Relaxed point defects in GaIn3P4 (I-42m)

Each is one defect in a periodic cell, named by the atoms that it adds and removes. Nearby atoms may have rearranged, and its site needn't be the most stable one. Unless it was free, the lattice is the bulk crystal's, which may come from another functional.

One P vacancy (Ga6In18P23, charge +3), relaxed in r2SCAN+rVV10:
47
Lattice="2.8869 -8.6606 -5.763 2.8869 8.6606 -5.763 8.6606 -2.8869 5.763" pbc="T T T"
In 5.78 -2.906 -8.705
In 8.941 -0.238 -8.352
In 5.546 3.165 -8.36
P 4.229 -4.247 -7.16
P 7.242 -1.551 -7.124
P 4.235 1.471 -7.13
In 6.075 -5.472 -6.022
Ga 8.689 -2.877 -5.757
Ga 2.921 -2.836 -5.776
In 5.783 0.009 -5.726
In 11.547 -0.024 -5.721
Ga 8.643 2.869 -5.716
In 5.745 5.753 -5.714
P 13.034 -4.266 -4.378
P 4.252 -1.507 -4.38
P 10.007 -1.499 -4.38
P 7.298 1.508 -4.369
P 4.247 4.213 -4.387
P 7.344 -4.199 -4.314
In 8.717 -5.78 -2.885
In 11.504 -2.873 -2.908
In 5.768 -2.825 -2.879
In 2.87 0.024 -2.924
In 8.654 0.003 -2.856
In 5.79 2.876 -2.889
In 11.53 2.855 -2.929
In 8.633 5.734 -2.919
P 10.152 -10.155 -1.423
P 10.196 -4.401 -1.38
P 1.401 -1.406 -1.421
P 7.138 -1.355 -1.361
P 4.403 1.332 -1.375
P 10.196 1.364 -1.388
P 7.129 4.405 -1.374
P 7.177 -7.086 -1.346
P 4.464 -4.371 -1.345
Ga 11.231 5.447 -0.34
In 8.653 -2.896 -0.023
Ga 5.814 0.02 0.006
Ga 11.53 -0.004 -0.009
In 8.638 2.849 -0.03
P 10.225 -7.146 1.321
P 10.179 -1.38 1.34
P 4.403 -1.347 1.337
P 7.144 -4.41 1.361
P 7.15 1.358 1.389
In 8.693 -0.025 2.834

One P vacancy (Ga6In18P23, charge -3), relaxed in r2SCAN+rVV10:
47
Lattice="2.8869 -8.6606 -5.763 2.8869 8.6606 -5.763 8.6606 -2.8869 5.763" pbc="T T T"
In 6.03 2.321 -8.799
In 5.759 -2.867 -8.601
P 7.359 -1.402 -7.242
P 4.334 -4.356 -7.076
P 4.211 1.519 -7.106
Ga 8.628 -2.84 -5.801
In 5.77 -0.021 -5.785
Ga 2.924 -3.001 -5.749
Ga 3.061 -8.224 -5.557
In 5.611 -6.233 -5.536
P 7.264 -4.29 -4.5
P 13.123 -4.192 -4.402
P 4.26 -1.559 -4.393
P 10.038 -1.534 -4.379
P 7.32 1.527 -4.406
P 4.24 4.279 -4.399
In 5.535 -8.126 -3.07
In 8.634 -5.738 -2.924
In 5.776 -2.985 -2.91
In 11.562 -2.932 -2.855
In 2.894 -0.043 -2.875
In 8.656 -0.011 -2.882
In 5.778 2.9 -2.919
P 10.13 -10.159 -1.417
P 4.35 -4.487 -1.429
P 10.199 -4.475 -1.35
P 7.144 -1.43 -1.389
P 4.454 1.351 -1.448
P 10.171 1.377 -1.374
P 7.133 4.44 -1.403
P 7.175 -7.099 -1.342
P 1.31 -1.28 -1.327
In 2.879 -2.867 -0.079
In 8.694 -8.636 0.013
Ga 5.802 -5.716 -0.012
In 8.687 -2.917 0.015
Ga 5.751 -0.028 -0.044
Ga 11.522 -0.003 0.022
In 8.682 2.953 0.017
P 7.126 1.376 1.335
P 7.147 -4.394 1.425
P 10.162 -1.362 1.407
P 4.253 -1.232 1.365
P 10.338 -7.299 1.47
In 5.691 -2.778 2.832
In 8.759 -5.803 2.906
In 8.627 0.047 2.902

One P vacancy (Ga6In18P23, charge +1), relaxed in r2SCAN+rVV10:
47
Lattice="2.8869 -8.6606 -5.763 2.8869 8.6606 -5.763 8.6606 -2.8869 5.763" pbc="T T T"
In 5.817 -2.943 -8.584
P 7.309 -1.413 -7.226
P 4.354 1.541 -7.226
P 4.283 -4.324 -7.056
Ga 2.901 -2.894 -5.761
Ga 8.658 -2.827 -5.824
In 5.772 0.001 -5.759
In 11.526 -0.006 -5.763
Ga 2.946 2.891 -5.824
Ga 8.663 2.909 -5.732
In 5.771 5.751 -5.73
In 5.716 -5.845 -5.528
P 7.311 -4.202 -4.378
P 4.263 -1.522 -4.378
P 10.012 -1.514 -4.384
P 7.276 1.533 -4.357
P 4.255 4.23 -4.378
P 13.049 -4.315 -4.336
In 5.626 -8.352 -3.016
In 3.163 -5.891 -2.99
In 8.682 -5.725 -2.862
In 5.799 -2.853 -2.856
In 11.55 -2.85 -2.88
In 2.914 0.03 -2.898
In 8.648 0.01 -2.876
In 11.579 2.809 -2.923
In 8.588 5.797 -2.908
In 5.739 2.874 -2.833
P 10.171 -10.163 -1.42
P 7.14 -7.097 -1.371
P 4.435 -4.389 -1.369
P 10.219 -4.39 -1.366
P 1.405 -1.411 -1.425
P 10.194 1.364 -1.384
P 7.133 4.411 -1.37
P 7.15 -1.349 -1.344
P 4.347 1.373 -1.286
Ga 11.243 5.435 -0.299
In 8.677 -2.886 0.012
Ga 5.764 -0.007 0.015
In 8.625 2.842 -0.004
P 10.236 -1.357 1.335
P 10.281 -7.235 1.361
P 7.155 -4.393 1.4
P 4.309 -1.275 1.391
P 7.125 1.357 1.412
In 8.726 0.006 2.852

One P vacancy (Ga6In18P23, charge -1), relaxed in r2SCAN+rVV10:
47
Lattice="2.8869 -8.6606 -5.763 2.8869 8.6606 -5.763 8.6606 -2.8869 5.763" pbc="T T T"
In 5.798 -2.941 -8.544
P 7.361 -1.325 -7.331
P 4.271 1.51 -7.201
P 4.367 -4.4 -6.951
Ga 8.687 -2.745 -5.872
In 5.777 -0.001 -5.799
Ga 2.904 2.875 -5.793
Ga 2.941 -2.935 -5.722
In 5.87 -6.002 -5.387
Ga 14.261 -2.688 -5.429
P 7.382 -4.139 -4.43
P 4.266 -1.508 -4.361
P 10.07 -1.486 -4.415
P 7.29 1.525 -4.393
P 4.242 4.245 -4.398
P 12.987 -4.365 -4.296
In 5.778 -8.267 -3.253
In 2.945 -6.279 -3.35
In 8.685 -5.701 -2.887
In 5.764 -2.942 -2.876
In 8.666 -0.008 -2.911
In 5.764 2.89 -2.892
In 11.504 -2.918 -2.85
In 2.883 0.002 -2.819
In 11.564 2.947 -2.798
P 4.296 -4.581 -1.579
P 10.148 -10.151 -1.372
P 7.134 -7.083 -1.416
P 7.171 -1.411 -1.39
P 10.166 1.364 -1.375
P 7.132 4.425 -1.389
P 10.208 -4.44 -1.316
P 4.443 1.37 -1.344
P 1.29 -1.217 -1.219
Ga 5.725 -5.748 -0.057
In 2.858 -2.952 -0.122
In 8.664 -8.566 -0.029
In 8.68 -2.903 0.037
Ga 5.802 -0.051 -0.024
In 8.607 2.855 0.012
P 4.351 -1.386 1.287
P 10.235 -7.158 1.431
P 7.116 -4.41 1.374
P 10.208 -1.365 1.387
P 7.122 1.329 1.421
In 5.743 -2.849 2.867
In 8.715 0.015 2.938

One P vacancy (Ga6In18P23, charge +2, atomic moments summing to 0.4 μB), relaxed in r2SCAN+rVV10:
47
Lattice="2.8869 -8.6606 -5.763 2.8869 8.6606 -5.763 8.6606 -2.8869 5.763" pbc="T T T"
In 5.799 -2.921 -8.641
In 5.802 2.938 -8.559
P 7.274 -1.491 -7.159
P 4.284 1.493 -7.16
P 4.236 -4.274 -7.129
In 5.944 -5.613 -5.85
Ga 2.899 -2.869 -5.765
Ga 8.682 -2.851 -5.794
Ga 2.906 2.89 -5.797
In 5.773 -0.005 -5.733
In 11.529 -0.019 -5.746
Ga 8.664 2.895 -5.716
In 5.757 5.746 -5.73
P 13.042 -4.29 -4.352
P 4.251 -1.526 -4.375
P 10.01 -1.511 -4.377
P 7.289 1.521 -4.367
P 4.249 4.225 -4.382
P 7.341 -4.188 -4.337
In 8.7 -5.757 -2.873
In 11.525 -2.868 -2.887
In 5.781 -2.841 -2.862
In 2.883 0.02 -2.919
In 8.653 0.01 -2.867
In 11.562 2.835 -2.916
In 5.77 2.882 -2.867
In 8.61 5.773 -2.904
In 5.806 -8.614 -2.818
P 10.164 -10.157 -1.414
P 7.163 -7.085 -1.351
P 10.2 -4.399 -1.37
P 1.403 -1.402 -1.414
P 7.144 -1.35 -1.356
P 4.39 1.335 -1.354
P 10.196 1.365 -1.385
P 7.133 4.406 -1.371
P 4.459 -4.379 -1.346
Ga 11.25 5.458 -0.299
In 8.659 -2.891 -0.008
Ga 5.785 -0.004 0.013
In 8.638 2.848 -0.016
P 10.243 -7.193 1.345
P 10.203 -1.369 1.333
P 7.154 -4.396 1.394
P 4.356 -1.321 1.366
P 7.131 1.357 1.393
In 8.698 -0.016 2.832

One P vacancy (Ga6In18P23, charge -2, atomic moments summing to 0.5 μB), relaxed in r2SCAN+rVV10:
47
Lattice="2.8869 -8.6606 -5.763 2.8869 8.6606 -5.763 8.6606 -2.8869 5.763" pbc="T T T"
Ga 5.731 0.262 -11.246
In 5.958 2.313 -8.984
In 5.781 -2.912 -8.567
P 7.358 -1.357 -7.293
P 4.244 1.517 -7.159
P 4.353 -4.383 -7.006
Ga 8.67 -2.774 -5.847
In 5.771 -0.008 -5.795
Ga 2.934 -2.969 -5.725
In 5.816 -6.051 -5.456
P 7.355 -4.18 -4.448
P 4.261 -1.529 -4.371
P 10.058 -1.503 -4.395
P 7.31 1.527 -4.406
P 4.244 4.266 -4.401
P 13.029 -4.308 -4.339
In 5.624 -8.163 -3.194
In 8.664 -5.721 -2.896
In 5.767 -2.957 -2.883
In 8.658 -0.008 -2.897
In 5.775 2.895 -2.914
In 11.526 -2.926 -2.847
In 2.884 -0.016 -2.84
P 4.314 -4.536 -1.511
P 10.132 -10.166 -1.391
P 7.145 -7.096 -1.39
P 7.159 -1.419 -1.382
P 4.458 1.361 -1.397
P 10.165 1.371 -1.376
P 7.131 4.43 -1.399
P 10.203 -4.459 -1.323
P 1.292 -1.252 -1.277
In 2.872 -2.905 -0.105
In 8.679 -8.597 -0.014
Ga 5.763 -5.728 -0.047
In 8.682 -2.911 0.034
Ga 5.777 -0.043 -0.025
Ga 11.546 -0.003 -0.007
In 8.629 2.89 0.012
P 4.287 -1.294 1.331
P 7.124 -4.404 1.398
P 10.189 -1.361 1.396
P 7.123 1.345 1.391
P 10.296 -7.245 1.452
In 5.708 -2.812 2.845
In 8.719 -5.765 2.928
In 8.674 0.018 2.931

One P vacancy (Ga6In18P23, charge -4, atomic moments summing to 0.5 μB), relaxed in r2SCAN+rVV10:
47
Lattice="2.8869 -8.6606 -5.763 2.8869 8.6606 -5.763 8.6606 -2.8869 5.763" pbc="T T T"
In 5.744 -2.854 -8.609
P 7.357 -1.459 -7.197
P 4.3 -4.303 -7.099
P 4.261 1.561 -7.149
Ga 2.895 -2.944 -5.772
Ga 8.644 -2.868 -5.765
In 5.78 -0.004 -5.808
Ga 2.88 2.864 -5.749
Ga 3.199 -8.239 -5.458
In 5.478 -6.171 -5.464
P 7.27 -4.303 -4.483
P 13.13 -4.18 -4.411
P 4.265 -1.532 -4.401
P 10.055 -1.515 -4.385
P 7.31 1.537 -4.397
P 4.238 4.276 -4.39
In 5.45 -8.28 -3.152
In 3.193 -6.25 -3.174
In 8.604 -5.77 -2.903
In 5.78 -2.977 -2.918
In 11.583 -2.905 -2.864
In 2.897 -0.041 -2.85
In 8.67 0.001 -2.89
In 5.755 2.888 -2.885
P 10.197 -10.197 -1.358
P 7.117 -7.168 -1.388
P 4.36 -4.49 -1.442
P 10.176 -4.434 -1.376
P 7.142 -1.406 -1.4
P 4.401 1.381 -1.381
P 10.177 1.38 -1.365
P 7.149 4.427 -1.393
P 1.32 -1.305 -1.322
In 2.901 -2.889 -0.079
In 8.706 -8.623 -0.023
Ga 5.803 -5.742 -0.038
In 8.67 -2.902 0.016
Ga 5.736 -0.03 -0.039
In 8.681 2.942 0.051
P 7.116 1.359 1.349
P 10.283 -7.216 1.427
P 7.138 -4.41 1.405
P 10.162 -1.366 1.412
P 4.315 -1.304 1.368
In 8.749 -5.784 2.894
In 5.748 -2.793 2.863
In 8.62 0.033 2.92

One Ga vacancy (Ga5In18P24, charge -3), relaxed in r2SCAN+rVV10:
47
Lattice="2.8869 -8.6606 -5.763 2.8869 8.6606 -5.763 8.6606 -2.8869 5.763" pbc="T T T"
In 5.677 -2.846 -8.696
P 7.307 -1.525 -7.184
P 4.252 1.526 -7.172
P 4.262 -4.288 -7.136
Ga 2.891 -2.93 -5.766
Ga 8.68 -2.866 -5.784
In 5.785 -0.001 -5.802
Ga 2.888 2.872 -5.759
In 5.712 -5.841 -5.663
P 4.131 -7.425 -4.518
P 13.185 -4.146 -4.5
P 7.314 -4.246 -4.401
P 4.267 -1.521 -4.404
P 10.056 -1.516 -4.388
P 7.295 1.526 -4.378
P 4.246 4.266 -4.388
In 5.718 -8.572 -2.961
In 2.981 -5.838 -2.957
In 8.658 -5.785 -2.875
In 11.61 -2.979 -2.945
In 5.776 -2.903 -2.886
In 8.694 0.003 -2.877
In 5.759 2.906 -2.868
In 2.831 -0.1 -2.82
P 7.129 -7.14 -1.364
P 4.411 -4.419 -1.367
P 10.179 -4.407 -1.359
P 7.144 -1.364 -1.372
P 4.386 1.365 -1.382
P 10.196 1.387 -1.369
P 7.166 4.42 -1.384
P 10.28 -10.284 -1.262
P 1.265 -1.267 -1.259
In 8.722 -8.708 -0.099
In 2.829 -2.842 -0.097
Ga 5.796 -5.754 0.017
In 8.661 -2.893 0.044
Ga 5.741 -0.002 0.006
In 8.72 2.948 0.091
P 10.18 -7.169 1.375
P 7.135 -4.407 1.436
P 4.372 -1.377 1.363
P 10.185 -1.363 1.416
P 7.135 1.367 1.36
In 8.772 -5.727 2.936
In 5.82 -2.771 2.934
In 8.563 -0.054 2.946

One Ga vacancy (Ga5In18P24, charge -2, atomic moments summing to 0.6 μB), relaxed in r2SCAN+rVV10:
47
Lattice="2.8869 -8.6606 -5.763 2.8869 8.6606 -5.763 8.6606 -2.8869 5.763" pbc="T T T"
In 5.673 -2.826 -8.701
P 7.301 -1.525 -7.184
P 4.255 1.521 -7.18
P 4.276 -4.275 -7.131
Ga 2.891 -2.925 -5.763
Ga 8.675 -2.868 -5.781
In 5.777 -0.004 -5.798
Ga 2.901 2.884 -5.781
In 5.725 -5.83 -5.656
P 4.134 -7.419 -4.533
P 13.187 -4.129 -4.533
P 7.319 -4.244 -4.393
P 4.264 -1.527 -4.397
P 10.05 -1.53 -4.374
P 7.288 1.521 -4.381
P 4.235 4.272 -4.383
In 5.706 -8.567 -2.943
In 2.989 -5.847 -2.943
In 8.66 -5.784 -2.865
In 11.617 -2.991 -2.941
In 5.775 -2.902 -2.88
In 8.685 0.005 -2.874
In 5.758 2.901 -2.87
In 2.848 -0.065 -2.842
P 7.143 -7.157 -1.359
P 4.398 -4.407 -1.362
P 10.184 -4.41 -1.359
P 7.142 -1.364 -1.371
P 4.389 1.371 -1.373
P 10.186 1.388 -1.37
P 7.155 4.403 -1.37
P 10.265 -10.269 -1.324
P 1.264 -1.261 -1.307
In 8.72 -8.716 -0.026
Ga 5.783 -5.767 0.016
In 8.667 -2.889 0.031
In 2.821 -2.832 -0.045
Ga 5.747 -0.005 0.008
In 8.717 2.937 0.106
P 10.198 -7.167 1.392
P 7.135 -4.415 1.407
P 4.374 -1.362 1.383
P 10.202 -1.356 1.389
P 7.129 1.355 1.376
In 8.732 -5.739 2.921
In 5.799 -2.837 2.919
In 8.625 -0.036 2.924

One In vacancy (Ga6In17P24, charge -3), relaxed in r2SCAN+rVV10:
47
Lattice="2.8869 -8.6606 -5.763 2.8869 8.6606 -5.763 8.6606 -2.8869 5.763" pbc="T T T"
Ga 5.781 -0.006 -11.5
In 8.591 -0.088 -8.551
In 5.877 -2.826 -8.548
In 5.693 2.824 -8.537
P 4.252 -4.239 -7.129
P 7.173 -1.393 -6.95
P 4.38 1.402 -6.948
Ga 2.935 2.86 -5.855
In 5.776 -5.793 -5.761
Ga 8.614 -2.855 -5.849
In 5.777 5.751 -5.763
Ga 2.928 -2.846 -5.68
In 11.516 -0.006 -5.731
Ga 8.609 2.847 -5.694
P 4.385 -1.393 -4.58
P 7.157 1.386 -4.597
P 7.297 -4.25 -4.393
P 10.008 -1.558 -4.375
P 4.231 4.256 -4.378
P 4.25 -7.296 -4.344
P 13.078 -4.244 -4.332
In 5.679 -2.83 -2.981
In 2.961 -0.083 -2.987
In 8.592 0.088 -3.002
In 5.858 2.818 -3.002
In 8.651 -5.765 -2.87
In 11.548 2.884 -2.879
In 8.657 5.763 -2.886
In 11.614 -2.778 -2.794
P 10.181 -10.179 -1.368
P 7.126 -7.137 -1.37
P 4.433 -4.406 -1.39
P 10.206 -4.41 -1.383
P 7.138 -1.36 -1.437
P 1.381 -1.347 -1.386
P 4.412 1.367 -1.423
P 10.153 1.364 -1.395
P 7.133 4.379 -1.393
In 8.674 -2.859 -0.038
Ga 5.778 -0.003 -0.042
In 8.687 2.911 0.008
P 10.187 -7.161 1.391
P 7.161 -4.39 1.358
P 10.202 -1.352 1.362
P 4.406 -1.346 1.378
P 7.139 1.368 1.373
In 8.685 0.001 2.88

One In vacancy (Ga6In17P24, charge -2, atomic moments summing to 0.5 μB), relaxed in r2SCAN+rVV10:
47
Lattice="2.8869 -8.6606 -5.763 2.8869 8.6606 -5.763 8.6606 -2.8869 5.763" pbc="T T T"
Ga 5.782 -0.005 -11.505
In 8.608 -0.082 -8.562
In 5.765 2.843 -8.561
In 5.869 -2.832 -8.541
P 4.251 -4.239 -7.128
P 7.197 -1.402 -6.969
P 4.313 1.462 -7.025
In 5.783 -5.792 -5.777
Ga 8.627 -2.863 -5.816
Ga 2.909 2.874 -5.765
In 5.779 5.751 -5.762
Ga 2.935 -2.857 -5.669
In 11.519 -0.003 -5.738
Ga 8.619 2.856 -5.695
P 4.378 -1.357 -4.613
P 7.141 1.401 -4.626
P 4.266 -7.304 -4.359
P 7.289 -4.244 -4.397
P 10.009 -1.538 -4.361
P 4.248 4.261 -4.356
P 13.088 -4.263 -4.346
In 5.69 -2.8 -2.997
In 2.958 -0.09 -2.976
In 8.568 0.09 -2.999
In 5.863 2.812 -2.984
In 8.642 -5.769 -2.875
In 11.554 2.887 -2.871
In 8.657 5.764 -2.882
In 11.587 -2.854 -2.814
P 10.178 -10.18 -1.364
P 7.126 -7.133 -1.369
P 4.453 -4.379 -1.397
P 10.19 -4.434 -1.368
P 1.383 -1.352 -1.379
P 7.134 -1.355 -1.435
P 10.17 1.34 -1.408
P 4.413 1.36 -1.425
P 7.14 4.377 -1.389
In 8.667 -2.865 -0.036
Ga 5.772 -0.003 -0.034
In 8.687 2.892 0.008
P 10.184 -7.168 1.404
P 7.161 -4.393 1.365
P 4.408 -1.355 1.377
P 10.182 -1.364 1.383
P 7.136 1.367 1.372
In 8.67 0.007 2.892

One interstitial P atom (Ga6In18P25, charge +1), loosely relaxed in r2SCAN+rVV10:
49
Lattice="2.8869 -8.6606 -5.763 2.8869 8.6606 -5.763 8.6606 -2.8869 5.763" pbc="T T T"
In 8.594 0.006 -8.657
In 5.786 -2.905 -8.649
In 5.861 2.949 -8.32
P 4.281 -4.272 -7.17
P 7.283 -1.519 -7.145
P 4.247 1.509 -7.07
Ga 2.944 -2.842 -5.866
In 11.185 0.05 -5.893
Ga 2.969 8.425 -5.89
In 5.828 -5.777 -5.823
Ga 8.63 -2.906 -5.786
In 5.797 -0.013 -5.732
Ga 2.883 2.879 -5.717
In 5.799 5.796 -5.675
P 4.222 -7.248 -4.499
P 7.303 -4.271 -4.411
P 13.102 -4.303 -4.426
P 4.273 -1.546 -4.401
P 9.936 -1.526 -4.391
P 7.324 1.524 -4.376
P 4.269 4.24 -4.372
In 11.659 -2.776 -3.018
In 8.733 -5.731 -2.921
In 5.82 -2.878 -2.92
In 2.936 -0.013 -2.909
In 11.563 2.75 -2.91
In 5.796 2.877 -2.882
In 8.63 -0.01 -2.838
In 8.669 5.752 -2.849
P 7.033 -6.992 -1.495
P 10.261 -4.342 -1.466
P 1.465 -1.5 -1.479
P 10.228 -10.13 -1.351
P 7.141 -1.392 -1.351
P 4.441 1.335 -1.394
P 10.188 1.324 -1.359
P 7.143 4.397 -1.366
P 4.508 -4.287 -1.267
In 8.717 -2.907 -0.03
Ga 5.779 -0.018 0.004
In 8.662 2.861 -0.01
Ga 5.796 -5.728 0.069
P 10.812 -9.327 0.726
P 10.267 -7.224 1.207
P 7.22 -4.404 1.425
P 10.201 -1.392 1.387
P 4.428 -1.327 1.444
P 7.147 1.348 1.364
In 8.693 0.004 2.841

One interstitial P atom (Ga6In18P25, charge +3), relaxed in r2SCAN+rVV10:
49
Lattice="2.8869 -8.6606 -5.763 2.8869 8.6606 -5.763 8.6606 -2.8869 5.763" pbc="T T T"
Ga 5.776 0.025 -11.493
In 5.789 -2.885 -8.639
In 8.638 0.001 -8.641
P 4.297 1.542 -7.167
P 4.307 -4.22 -7.087
P 7.289 -1.517 -7.143
Ga 8.658 -2.865 -5.799
In 5.771 -0.005 -5.805
Ga 3.038 2.883 -5.759
In 5.776 5.764 -5.764
In 5.789 -5.78 -5.733
Ga 2.907 -2.908 -5.724
P 7.257 1.548 -4.454
P 4.268 -7.285 -4.384
P 7.353 -4.253 -4.399
P 10.062 -1.557 -4.428
P 4.252 -1.482 -4.385
P 4.273 4.268 -4.36
P 13.108 -4.203 -4.328
In 8.663 0.005 -3.102
In 2.939 -5.751 -2.894
In 5.768 -2.917 -2.942
In 11.561 -2.844 -2.864
In 5.784 2.87 -2.896
In 8.641 -5.754 -2.84
In 2.856 -0.078 -2.828
P 7.152 -7.167 -1.387
P 10.256 -4.456 -1.408
P 4.439 -4.372 -1.38
P 4.366 1.384 -1.421
P 7.1 4.446 -1.429
P 10.146 -10.22 -1.346
P 1.302 -1.397 -1.339
P 7.232 -1.308 -1.302
P 10.086 1.297 -1.282
In 8.668 -8.657 0.002
Ga 5.773 -5.791 -0.05
In 8.655 -3.127 0
Ga 5.61 -0.01 -0.026
P 8.654 0.001 0.003
In 8.665 3.132 0.002
P 10.084 -1.309 1.289
P 7.221 1.298 1.268
P 10.186 -7.16 1.384
P 7.075 -4.472 1.413
P 4.37 -1.37 1.385
In 8.681 -5.772 2.846
In 5.762 -2.861 2.855
In 8.66 0.009 3.095

One interstitial P atom (Ga6In18P25, charge -1), loosely relaxed in r2SCAN+rVV10:
49
Lattice="2.8869 -8.6606 -5.763 2.8869 8.6606 -5.763 8.6606 -2.8869 5.763" pbc="T T T"
In 5.796 -2.931 -8.615
In 5.653 3 -8.639
In 8.356 0.011 -8.512
P 4.339 -4.316 -7.078
P 4.26 1.51 -7.111
P 7.216 -1.589 -6.988
Ga 2.949 -2.925 -5.76
In 5.644 5.57 -5.753
Ga 3.049 -8.587 -5.714
In 5.893 -5.827 -5.687
Ga 8.733 -2.905 -5.732
In 5.735 -0.005 -5.666
P 10.14 -1.535 -4.424
P 7.328 1.515 -4.383
P 4.194 -7.114 -4.3
P 7.39 -4.27 -4.336
P 13.236 -4.167 -4.349
P 4.249 -1.557 -4.319
P 4.203 4.111 -4.31
In 8.776 0.001 -2.962
In 8.729 -5.903 -2.922
In 5.817 -2.908 -2.855
In 11.598 -2.918 -2.876
In 2.928 -0.057 -2.76
In 5.803 2.812 -2.808
P 7.325 -1.407 -1.459
P 10.331 -10.217 -1.356
P 7.122 -7.207 -1.421
P 10.246 -4.481 -1.401
P 4.411 -4.43 -1.378
P 1.304 -1.424 -1.394
P 10.248 1.365 -1.409
P 7.195 4.462 -1.438
P 4.537 1.259 -1.259
In 8.73 -8.699 -0.107
Ga 5.782 -5.832 -0.06
In 8.895 3.088 -0.088
In 8.746 -2.955 -0.014
Ga 11.517 -0.064 0.021
Ga 6.267 0.096 -0.018
P 3.415 -0.899 0.854
P 10.124 -7.089 1.324
P 7.103 -4.417 1.282
P 7.504 1.586 1.323
P 10.22 -1.451 1.418
P 5.299 -0.71 1.888
In 8.613 -5.724 2.8
In 5.906 -2.884 2.855
In 8.743 0.004 2.879

One interstitial P atom (Ga6In18P25, charge -3), loosely relaxed in r2SCAN+rVV10:
49
Lattice="2.8869 -8.6606 -5.763 2.8869 8.6606 -5.763 8.6606 -2.8869 5.763" pbc="T T T"
In 5.677 -2.989 -8.789
In 8.595 -0.012 -8.666
P 4.154 -4.332 -7.29
P 7.241 -1.624 -7.256
P 4.473 1.333 -7.236
In 5.742 -5.74 -5.859
Ga 8.596 -2.971 -5.86
Ga 3.152 2.635 -5.85
In 5.811 -0.174 -5.747
Ga 8.48 2.903 -5.741
P 10.029 -1.631 -4.551
P 4.247 -7.313 -4.484
P 13.003 -4.249 -4.453
P 4.279 4.181 -4.458
P 7.112 -4.128 -4.424
P 4.326 -1.723 -4.391
P 7.271 1.43 -4.369
P 9.658 -7.033 -3.976
In 2.939 -5.76 -2.958
In 8.283 -0.522 -2.993
In 11.528 -2.872 -2.916
In 5.69 2.731 -2.94
In 11.493 2.81 -2.911
In 8.648 5.77 -2.888
In 3.015 -0.253 -2.85
In 8.3 -5.476 -2.676
In 6.096 -2.505 -2.536
P 10.525 0.727 -1.87
P 10.174 -10.143 -1.465
P 4.438 -4.351 -1.481
P 7.004 4.385 -1.533
P 1.303 -1.445 -1.377
P 6.974 -7.132 -1.305
P 10.134 -4.327 -1.34
P 4.389 1.28 -1.339
P 7.861 -0.561 -0.389
In 8.623 -8.667 -0.056
Ga 11.557 -5.802 -0.094
P 9.364 1.018 -0.065
In 2.905 -2.938 -0.034
In 8.795 -2.85 0.22
Ga 5.736 0.187 0.224
In 8.151 3.126 0.256
P 10.176 -7.15 1.299
P 7.098 -4.425 1.369
P 4.378 -1.371 1.382
P 10.544 -1.488 1.499
In 8.604 -0.071 2.54
Ga 8.596 -2.882 5.695

One interstitial P atom (Ga6In18P25, charge +2, atomic moments summing to 0.5 μB), relaxed in r2SCAN+rVV10:
49
Lattice="2.8869 -8.6606 -5.763 2.8869 8.6606 -5.763 8.6606 -2.8869 5.763" pbc="T T T"
In 5.813 -2.889 -8.685
In 8.581 0.027 -8.647
In 5.897 2.977 -8.262
P 4.307 -4.246 -7.205
P 7.278 -1.507 -7.157
P 4.25 1.503 -7.088
Ga 2.955 -2.875 -5.881
In 11.122 0.082 -5.92
Ga 2.983 8.369 -5.915
In 5.816 -5.747 -5.841
Ga 8.635 -2.899 -5.813
In 5.789 -0.018 -5.736
Ga 2.892 2.872 -5.72
Ga 8.678 2.951 -5.671
In 5.814 5.796 -5.651
P 4.162 -7.219 -4.522
P 7.305 -4.255 -4.43
P 13.099 -4.299 -4.438
P 4.264 -1.56 -4.413
P 9.94 -1.534 -4.398
P 7.317 1.523 -4.38
P 4.281 4.231 -4.379
In 8.743 -5.709 -2.95
In 11.639 -2.805 -3
In 5.842 -2.852 -2.937
In 2.954 -0.006 -2.925
In 8.629 -0.009 -2.85
In 11.563 2.735 -2.895
In 5.791 2.868 -2.875
In 8.655 5.75 -2.831
P 7.015 -6.938 -1.524
P 1.503 -1.517 -1.495
P 10.251 -4.358 -1.446
P 7.147 -1.384 -1.351
P 4.429 1.336 -1.38
P 10.193 1.307 -1.364
P 7.147 4.384 -1.361
P 10.262 -10.101 -1.298
P 4.545 -4.245 -1.257
In 8.715 -2.898 -0.029
Ga 5.783 -0.012 0.004
In 8.671 2.845 -0.015
P 10.676 -9.474 0.85
P 10.277 -7.296 1.203
P 7.234 -4.396 1.441
P 10.203 -1.394 1.39
P 7.15 1.345 1.367
P 4.43 -1.305 1.458
In 8.714 0.025 2.841

One interstitial P atom (Ga6In18P25, charge -2, atomic moments summing to 0.4 μB), loosely relaxed in r2SCAN+rVV10:
49
Lattice="2.8869 -8.6606 -5.763 2.8869 8.6606 -5.763 8.6606 -2.8869 5.763" pbc="T T T"
In 5.709 -2.946 -8.768
In 8.623 -0.013 -8.656
P 4.228 -4.261 -7.194
P 7.258 -1.607 -7.233
P 4.417 1.365 -7.188
Ga 8.586 -3.008 -5.879
In 5.741 -5.796 -5.813
In 5.783 -0.17 -5.768
In 11.526 -0.02 -5.796
Ga 3.06 2.673 -5.82
In 5.794 5.702 -5.777
Ga 8.521 2.915 -5.735
P 10.042 -1.695 -4.571
P 4.227 -7.321 -4.429
P 7.207 -4.256 -4.429
P 12.994 -4.235 -4.418
P 4.294 -1.677 -4.366
P 7.228 1.462 -4.415
P 4.251 4.176 -4.439
P 9.749 -7.133 -4.006
In 8.271 -0.509 -3.192
In 2.93 -5.755 -2.902
In 11.52 -2.869 -2.871
In 5.681 2.733 -2.923
In 11.505 2.835 -2.894
In 2.949 -0.219 -2.84
In 6.13 -2.599 -2.689
In 8.403 -5.574 -2.649
P 10.514 0.737 -1.907
P 10.204 -10.145 -1.452
P 4.468 -4.338 -1.464
P 7.015 4.385 -1.546
P 7 -7.152 -1.283
P 10.134 -4.324 -1.305
P 1.307 -1.453 -1.338
P 4.378 1.27 -1.34
P 7.812 -0.509 -0.697
P 9.298 1.031 -0.143
Ga 11.536 -5.784 -0.031
Ga 11.487 5.772 -0.039
In 8.668 -2.795 0.114
Ga 5.75 0.153 0.2
In 8.169 3.16 0.255
P 10.178 -7.162 1.332
P 7.105 -4.409 1.374
P 4.392 -1.379 1.377
P 10.392 -1.482 1.5
In 8.727 0.034 2.715
In 5.778 -2.88 2.882
